Relaxed structures: P6/mmm LaZn5(11-21) on Pm-3m Ni3Si(100)

1 cell of LaZn5(11-21) on 4 of Ni3Si(100), with [2-1-1-3] along [010]; the film is strained by +4.4% and −1.8% in the plane and −1.0% along its normal. The learned potential PET-MAD placed the film on the substrate, for up to three pairs of terminations. DFT then relaxed up to 6 Å on each side of the interface, with the rest of the substrate held and the rest of the film rigid, and the same atoms of each slab alone.

The interface (6 La, 48 Ni, 16 Si and 30 Zn atoms), relaxed in r2SCAN+rVV10:
100
Lattice="6.9158 0 0 0 6.9158 0 0 0 38.4" pbc="T T F"
Ni 1.73 1.729 6.511
Ni 5.187 1.729 6.511
Ni 1.73 5.187 6.511
Ni 5.187 5.187 6.511
Si 0 0.001 6.646
Si 3.458 0.001 6.646
Si 0 3.459 6.646
Si 3.458 3.459 6.646
Ni 1.729 0.002 8.261
Ni 5.186 0.002 8.261
Ni 3.457 1.73 8.26
Ni 6.915 1.73 8.26
Ni 1.729 3.46 8.261
Ni 5.186 3.46 8.261
Ni 3.457 5.188 8.26
Ni 6.915 5.188 8.26
Si 0.002 0 10.005
Si 3.46 0 10.005
Ni 1.728 1.729 9.99
Ni 5.186 1.729 9.99
Si 0.002 3.458 10.005
Si 3.46 3.458 10.005
Ni 1.728 5.187 9.99
Ni 5.186 5.187 9.99
Ni 1.729 0 11.711
Ni 5.187 0 11.711
Ni 0 1.729 11.711
Ni 3.458 1.729 11.711
Ni 1.729 3.458 11.711
Ni 5.187 3.458 11.711
Ni 0 5.187 11.711
Ni 3.458 5.187 11.711
Si 0 0 13.44
Si 3.458 0 13.44
Ni 1.729 1.729 13.44
Ni 5.187 1.729 13.44
Si 0 3.458 13.44
Si 3.458 3.458 13.44
Ni 1.729 5.187 13.44
Ni 5.187 5.187 13.44
Ni 6.914 1.725 15.14
Ni 1.733 3.448 15.135
Ni 1.72 0.004 15.192
Ni 5.187 0.003 15.184
Ni 3.455 1.724 15.205
Ni 5.176 3.464 15.153
Ni 3.463 5.189 15.16
Ni 6.902 5.189 15.155
Ni 1.705 5.12 16.829
Ni 1.661 1.777 16.893
Ni 5.252 1.776 16.878
Si 3.466 3.456 16.917
Si 6.897 3.455 16.902
Ni 5.201 5.167 16.894
Si 3.452 6.902 16.87
Si 6.915 6.909 16.932
Ni 5.152 0.013 18.52
Ni 3.469 1.718 18.516
Ni 3.434 5.184 18.534
Ni 1.754 6.881 18.473
Ni 1.642 3.465 18.603
Ni 5.246 3.482 18.64
Ni 0 5.212 18.632
Ni 0.004 1.647 18.747
Zn 3.325 3.474 20.194
Zn 1.98 1.304 20.393
Zn 5.096 1.833 20.451
Zn 0.182 3.418 20.515
Zn 1.715 5.526 20.486
La 5.086 5.777 20.866
Zn 0.175 1.176 22.087
Zn 2.462 6.85 22.793
Zn 4.694 1.133 22.997
La 2.403 3.305 23.049
Zn 5.945 3.366 22.991
Zn 0.315 5.596 23.022
Zn 4.695 5.562 24.13
La 0.009 0.867 25.249
Zn 3.465 0.87 25.249
Zn 4.648 3.148 25.249
Zn 0.013 4.323 25.249
Zn 2.296 5.506 25.252
Zn 2.248 3.106 26.374
Zn 2.206 0.7 27.472
Zn 4.472 1.87 27.464
Zn 6.758 3.061 27.47
Zn 1.012 5.332 27.463
La 4.455 5.313 27.468
Zn 6.721 0.665 28.588
Zn 4.334 0.562 29.673
Zn 5.494 2.844 29.693
La 2.043 2.904 29.711
Zn 6.62 5.191 29.669
Zn 1.985 6.35 29.694
Zn 4.255 5.114 30.939
Zn 2.979 0.467 31.877
La 6.532 0.465 31.905
Zn 6.525 3.847 31.877
Zn 4.192 2.724 31.998
Zn 1.866 5.04 32.005

The strained slab of P6/mmm LaZn5(11-21) alone (6 La and 30 Zn atoms), relaxed in r2SCAN+rVV10:
36
Lattice="6.9158 0 0 0 6.9158 0 0 0 25.6" pbc="T T F"
Zn 2.59 3.548 6.811
Zn 2.41 1.089 7.364
Zn 0.132 3.366 7.364
Zn 4.74 2.411 7.463
Zn 1.454 5.698 7.464
La 4.79 5.747 7.522
Zn 0.075 1.031 8.52
Zn 4.634 1.057 9.723
Zn 5.785 3.347 9.72
Zn 0.101 5.59 9.723
Zn 2.391 6.74 9.721
La 2.295 3.252 9.831
Zn 4.59 5.545 10.857
Zn 3.372 0.875 12
La 6.831 0.871 12
Zn 4.554 3.153 12
Zn 6.835 4.327 12
Zn 2.202 5.51 12.003
Zn 2.155 3.111 13.125
Zn 2.112 0.704 14.223
Zn 4.378 1.874 14.214
Zn 6.664 3.066 14.221
Zn 0.918 5.337 14.214
La 4.361 5.317 14.219
Zn 6.627 0.669 15.339
Zn 4.24 0.567 16.424
Zn 5.4 2.848 16.444
Zn 6.526 5.195 16.42
Zn 1.891 6.355 16.445
La 1.95 2.909 16.462
Zn 4.161 5.118 17.69
Zn 2.885 0.471 18.628
Zn 6.431 3.852 18.628
La 6.438 0.469 18.656
Zn 4.099 2.729 18.749
Zn 1.772 5.044 18.755

The interface (6 La, 48 Ni, 16 Si and 30 Zn atoms), relaxed in r2SCAN+rVV10:
100
Lattice="6.9158 0 0 0 6.9158 0 0 0 40.32" pbc="T T F"
Ni 1.73 1.729 7.322
Ni 5.187 1.729 7.322
Ni 1.73 5.187 7.322
Ni 5.187 5.187 7.322
Si 0 0.001 7.457
Si 3.458 0.001 7.457
Si 0 3.459 7.457
Si 3.458 3.459 7.457
Ni 1.729 0.002 9.073
Ni 5.186 0.002 9.073
Ni 3.457 1.73 9.072
Ni 6.915 1.73 9.072
Ni 1.729 3.46 9.073
Ni 5.186 3.46 9.073
Ni 3.457 5.188 9.072
Ni 6.915 5.188 9.072
Si 0.002 0 10.816
Si 3.46 0 10.816
Ni 1.728 1.729 10.802
Ni 5.186 1.729 10.802
Si 0.002 3.458 10.816
Si 3.46 3.458 10.816
Ni 1.728 5.187 10.802
Ni 5.186 5.187 10.802
Ni 1.729 0 12.523
Ni 5.187 0 12.523
Ni 0 1.729 12.523
Ni 3.458 1.729 12.523
Ni 1.729 3.458 12.523
Ni 5.187 3.458 12.523
Ni 0 5.187 12.523
Ni 3.458 5.187 12.523
Si 0 0 14.252
Si 3.458 0 14.252
Ni 1.729 1.729 14.252
Ni 5.187 1.729 14.252
Si 0 3.458 14.252
Si 3.458 3.458 14.252
Ni 1.729 5.187 14.252
Ni 5.187 5.187 14.252
Ni 5.184 0.002 15.96
Ni 0.009 1.732 15.989
Ni 3.459 1.728 15.96
Ni 1.724 3.455 15.96
Ni 5.19 3.467 15.989
Ni 3.456 5.19 16
Ni 6.912 5.183 15.96
Ni 1.732 6.914 16
Ni 5.174 1.718 17.671
Ni 1.767 1.761 17.7
Si 3.442 3.452 17.673
Ni 1.669 5.129 17.692
Ni 5.219 5.226 17.7
Si 3.454 6.915 17.715
Si 6.91 6.901 17.673
Si 6.907 3.452 17.759
Ni 0.015 1.678 19.348
Ni 5.133 3.476 19.348
Ni 3.428 5.176 19.343
Ni 1.716 6.888 19.344
Ni 5.18 0.049 19.4
Ni 3.506 1.724 19.404
Ni 1.744 3.439 19.474
Ni 6.895 5.205 19.475
Zn 6.807 0.009 21.239
Zn 3.459 3.357 21.239
Zn 2.079 1.299 21.251
Zn 4.744 5.552 21.254
La 6.647 3.201 21.449
Zn 2.041 5.506 21.422
La 4.294 0.853 23.446
Zn 0.888 0.896 23.5
Zn 2.097 3.191 23.455
Zn 4.338 4.361 23.5
Zn 6.631 5.571 23.456
Zn 6.576 3.135 24.65
Zn 6.518 0.704 25.709
Zn 1.883 1.873 25.708
Zn 4.145 3.077 25.709
La 1.868 5.344 25.713
Zn 5.314 5.359 25.708
Zn 4.109 0.669 26.84
Zn 1.718 0.63 27.967
Zn 2.888 2.911 27.964
La 6.347 2.907 27.964
Zn 4.07 5.189 27.964
Zn 6.352 6.363 27.964
Zn 1.669 5.145 29.095
La 3.946 0.506 30.099
Zn 0.47 0.426 30.192
Zn 1.602 2.75 30.218
Zn 3.865 3.944 30.189
Zn 6.191 5.079 30.216
Zn 6.132 2.699 31.392
Zn 1.492 1.38 32.437
Zn 4.808 4.977 32.426
Zn 6.139 0.314 32.487
Zn 3.742 2.705 32.483
La 1.459 4.938 32.456
Zn 3.642 0.211 33.118

The strained slab of P6/mmm LaZn5(11-21) alone (6 La and 30 Zn atoms), relaxed in r2SCAN+rVV10:
36
Lattice="6.9158 0 0 0 6.9158 0 0 0 25.6" pbc="T T F"
Zn 2.05 1.026 6.75
Zn 4.452 5.539 6.751
Zn 3.271 3.266 6.88
La 6.708 3.281 6.888
Zn 6.693 6.76 6.881
Zn 2.063 5.554 7.821
La 4.264 0.838 9.105
Zn 0.803 0.873 9.089
Zn 1.992 3.153 9.114
Zn 4.299 4.292 9.089
Zn 6.579 5.481 9.114
Zn 6.493 3.066 10.165
Zn 6.491 0.671 11.341
Zn 4.098 3.064 11.341
Zn 1.835 1.878 11.365
La 1.855 5.344 11.359
Zn 5.305 5.324 11.364
Zn 4.077 0.649 12.476
Zn 1.686 0.611 13.604
Zn 2.856 2.891 13.601
La 6.315 2.887 13.601
Zn 4.038 5.169 13.601
Zn 6.319 6.344 13.601
Zn 1.636 5.126 14.732
La 3.914 0.486 15.736
Zn 0.438 0.406 15.829
Zn 3.833 3.924 15.826
Zn 1.57 2.73 15.855
Zn 6.159 5.059 15.853
Zn 6.1 2.679 17.029
Zn 6.107 0.295 18.124
Zn 1.46 1.361 18.073
Zn 3.71 2.685 18.12
La 1.427 4.918 18.093
Zn 4.776 4.958 18.063
Zn 3.61 0.191 18.754

The interface (6 La, 48 Ni, 16 Si and 30 Zn atoms), relaxed in r2SCAN+rVV10:
100
Lattice="6.9158 0 0 0 6.9158 0 0 0 40.32" pbc="T T F"
Ni 1.728 0.001 7.426
Ni 5.186 0.001 7.426
Ni 3.457 1.729 7.426
Ni 6.914 1.729 7.426
Ni 1.728 3.459 7.426
Ni 5.186 3.459 7.426
Ni 3.457 5.187 7.426
Ni 6.914 5.187 7.426
Si 0.001 0.001 9.026
Si 3.458 0.001 9.026
Si 0.001 3.459 9.026
Si 3.458 3.459 9.026
Ni 1.728 1.73 9.069
Ni 5.186 1.73 9.069
Ni 1.728 5.187 9.069
Ni 5.186 5.187 9.069
Ni 1.728 0 10.779
Ni 5.186 0 10.779
Ni 0 1.729 10.779
Ni 3.458 1.729 10.779
Ni 1.728 3.458 10.779
Ni 5.186 3.458 10.779
Ni 0 5.187 10.779
Ni 3.458 5.187 10.779
Si 0 0 12.494
Si 3.458 0 12.494
Ni 1.729 1.729 12.494
Ni 5.187 1.729 12.494
Si 0 3.458 12.494
Si 3.458 3.458 12.494
Ni 1.729 5.187 12.494
Ni 5.187 5.187 12.494
Ni 1.729 0 14.223
Ni 5.187 0 14.223
Ni 0 1.729 14.223
Ni 3.458 1.729 14.223
Ni 1.729 3.458 14.223
Ni 5.187 3.458 14.223
Ni 0 5.187 14.223
Ni 3.458 5.187 14.223
Si 0.001 0.004 15.929
Si 0.003 3.453 15.9
Si 3.45 3.458 15.944
Si 3.458 6.908 15.902
Ni 5.185 1.711 15.953
Ni 1.724 1.757 15.962
Ni 1.743 5.158 15.963
Ni 5.167 5.201 15.962
Ni 1.742 0.007 17.636
Ni 5.191 3.45 17.637
Ni 0.002 5.164 17.635
Ni 5.168 0.006 17.701
Ni 3.442 1.695 17.683
Ni 6.907 1.758 17.694
Ni 3.44 5.202 17.727
Ni 1.709 3.449 17.78
Si 0.007 0.004 19.147
Si 3.481 3.395 19.179
Si 6.904 3.46 19.337
Si 3.494 0.025 19.358
Ni 5.264 5.158 19.447
Ni 5.19 1.766 19.546
Ni 1.638 5.308 19.514
Ni 1.663 1.599 19.616
Zn 3.527 4.893 21.109
Zn 3.378 2.142 21.471
Zn 5.576 3.435 21.587
Zn 1.139 4.237 21.634
Zn 2.066 6.837 21.639
La 5.751 6.846 21.879
Zn 1.176 2.063 22.941
Zn 3.344 0.9 23.942
Zn 6.807 4.324 23.894
Zn 5.594 2.138 24.006
Zn 1.084 6.598 24.038
La 3.298 4.297 24.071
Zn 5.551 6.588 25.152
La 0.871 1.891 26.25
Zn 4.327 1.895 26.25
Zn 5.51 4.173 26.249
Zn 0.875 5.348 26.25
Zn 3.158 6.531 26.253
Zn 3.11 4.131 27.374
Zn 3.067 1.725 28.473
Zn 5.334 2.895 28.464
Zn 0.704 4.086 28.47
La 5.316 6.338 28.468
Zn 1.874 6.357 28.464
Zn 0.667 1.69 29.589
Zn 2.847 0.459 30.695
Zn 5.195 1.587 30.673
La 2.905 3.929 30.712
Zn 6.356 3.869 30.693
Zn 0.566 6.216 30.67
Zn 5.117 6.139 31.94
La 0.478 1.49 32.905
Zn 3.841 1.492 32.878
Zn 0.471 4.872 32.877
Zn 5.054 3.749 32.999
Zn 2.728 6.065 33.005
